Relaxed surfaces of SSeCd2 (I-42d)

Miller indices refer to the conventional cell with roughly a = 5.9 Å, c = 11.9 Å. A slab's termination, or an adsorbate's site, needn't be the most stable one. Unless it was free, the lattice is the bulk crystal's, which may come from another functional.

A (110) slab (12 Cd, 6 S and 6 Se atoms), relaxed in r2SCAN+rVV10:
24
Lattice="7.3132 0 0 -2.4289 6.8981 0 0 0 25.0686" pbc="T T F"
Se 1.265 6.881 7.008
S 6.091 3.446 7.114
Cd -0.958 5.813 7.744
Cd 3.947 2.428 7.788
Cd -0.018 2.675 9.172
Cd 2.315 6.049 9.262
S 2.375 3.499 9.403
Se 7.226 0.055 9.465
S 3.591 0.047 11.391
Se 6.039 3.495 11.409
Cd 3.548 2.594 11.497
Cd -1.236 6.129 11.65
Cd 2.421 6.129 13.418
Cd -0.109 2.594 13.572
S 7.247 0.047 13.678
Se 2.382 3.495 13.66
Se 3.569 0.055 15.604
S 6.031 3.499 15.665
Cd -1.342 6.049 15.807
Cd 3.639 2.675 15.896
Cd 0.29 2.428 17.28
Cd 2.698 5.813 17.325
S 2.435 3.446 17.955
Se -2.392 6.881 18.06

A (102) slab (20 Cd, 10 S and 10 Se atoms), relaxed in r2SCAN+rVV10:
40
Lattice="5.9766 0 0 0 16.893 0 0 0 22.9497" pbc="T T F"
Se 3.033 2.092 7.008
Se 3.001 14.761 6.999
S 2.994 10.581 7.147
S 3.029 6.356 7.159
Cd 1.841 4.266 7.684
Cd 1.887 8.46 7.715
Cd 1.738 16.883 7.737
Cd 1.779 12.632 7.77
Cd 4.403 14.782 9.22
Cd 4.336 2.036 9.29
Cd 4.29 6.334 9.337
Cd 4.355 10.632 9.26
Se 5.862 4.205 9.381
Se 5.861 8.46 9.367
S 5.854 12.686 9.374
S 5.855 16.878 9.384
Cd 1.391 0.056 11.43
S 2.918 2.104 11.438
Se 2.913 14.774 11.44
Cd 1.49 4.22 11.475
S 2.918 6.336 11.512
Cd 1.391 8.385 11.52
Se 2.913 10.56 11.509
Cd 1.297 12.667 11.475
Cd 4.29 2.107 13.613
Se 5.862 4.235 13.569
S 5.855 8.455 13.566
S 5.854 12.648 13.576
Se 5.861 16.874 13.583
Cd 4.336 6.404 13.66
Cd 4.403 10.552 13.729
Cd 4.355 14.702 13.69
Cd 1.738 8.451 15.213
Cd 1.779 12.702 15.18
Cd 1.887 16.874 15.235
Cd 1.841 4.175 15.265
S 3.029 2.084 15.79
S 2.994 14.753 15.803
Se 3.033 6.349 15.942
Se 3.001 10.573 15.95

A (001) slab (12 Cd, 6 S and 6 Se atoms), relaxed in r2SCAN+rVV10:
24
Lattice="5.9766 0 0 0 5.9766 0 0 0 32.2856" pbc="T T F"
Cd 1.516 4.541 8.451
Se 3.202 2.776 8.559
S 5.805 0.173 8.672
Cd 1.426 1.529 10.151
Cd 4.529 4.483 10.153
S 0.011 3.018 11.654
Se 2.955 5.963 11.672
Cd 4.493 1.579 13.119
Cd 1.476 4.397 13.195
S 2.997 2.976 14.639
Se 5.96 0.013 14.662
Cd 1.59 1.494 16.143
Cd 4.379 4.482 16.143
S 2.997 0.012 17.647
Se 5.96 2.975 17.624
Cd 1.476 4.567 19.091
Cd 4.493 1.409 19.166
Se 2.955 3.002 20.613
S 0.011 5.947 20.631
Cd 1.426 1.459 22.135
Cd 4.529 4.482 22.133
S 5.805 2.815 23.613
Se 3.202 0.213 23.727
Cd 1.516 4.424 23.834

A (103) slab (32 Cd, 16 S and 16 Se atoms), relaxed in r2SCAN+rVV10 with the first 22 atoms held:
64
Lattice="11.1769 0 0 3.1959 11.5181 0 0 0 27.6285" pbc="T T F"
Cd 3.914 3.566 11.792
Cd 5.512 9.325 11.792
Se 5.58 1.553 12.158
Se 7.178 7.312 12.158
Cd 7.998 2.523 12.572
Cd 9.596 8.282 12.572
Se 9.57 0.446 12.986
Se 11.168 6.205 12.986
Cd 0.858 1.313 13.352
Cd 2.456 7.072 13.352
S 3.982 5.098 13.814
S 5.58 10.857 13.814
Cd 4.755 0.141 14.228
Cd 6.353 5.9 14.228
S 7.972 3.99 14.642
S 9.57 9.749 14.642
Cd 10.297 4.896 15.105
Cd 11.895 10.655 15.105
Se 11.963 2.883 15.47
Se 13.561 8.642 15.47
Cd 3.204 3.853 15.884
Cd 4.802 9.612 15.884
S 2.204 2.718 7.065
S 6.344 1.199 7.903
Cd 4.399 2.692 7.924
S 8.127 6.908 7.949
Se 10.296 0.056 8.588
Se 11.98 5.726 8.589
Cd 7.058 8.877 8.609
Cd 1.244 1.524 8.916
Cd 8.493 1.847 8.901
Cd 10.317 7.583 9.029
Se 4.844 4.811 9.623
Cd 2.922 6.54 9.723
Se 6.209 10.872 9.739
Cd 5.605 0.055 9.997
Cd 7.28 5.677 10.039
S 8.839 3.744 10.51
S 10.351 9.572 10.517
Cd 12.799 10.443 10.81
Cd 11.254 4.562 10.865
S 1.609 2.597 11.306
S 3.165 8.435 11.323
Se 4.766 1.745 16.314
Se 6.339 7.506 16.335
Cd 7.213 2.639 16.731
Cd 8.764 8.524 16.737
S 10.364 6.51 17.064
S 8.813 0.629 17.164
Cd 11.172 1.614 17.636
Cd 12.741 7.239 17.587
S 4.973 11.245 17.849
S 3.126 5.293 17.986
Cd 5.595 5.634 18.003
Cd 4.298 0.59 18.74
Cd 9.596 4.768 18.657
Cd 11.026 10.465 18.738
Se 7.187 3.963 19.022
Se 8.615 9.759 19.021
Cd 3.387 9.979 19.032
Cd 2.442 3.383 19.646
Se 11.08 3.019 19.827
Se 12.653 8.7 19.848
S 4.241 2.154 20.562
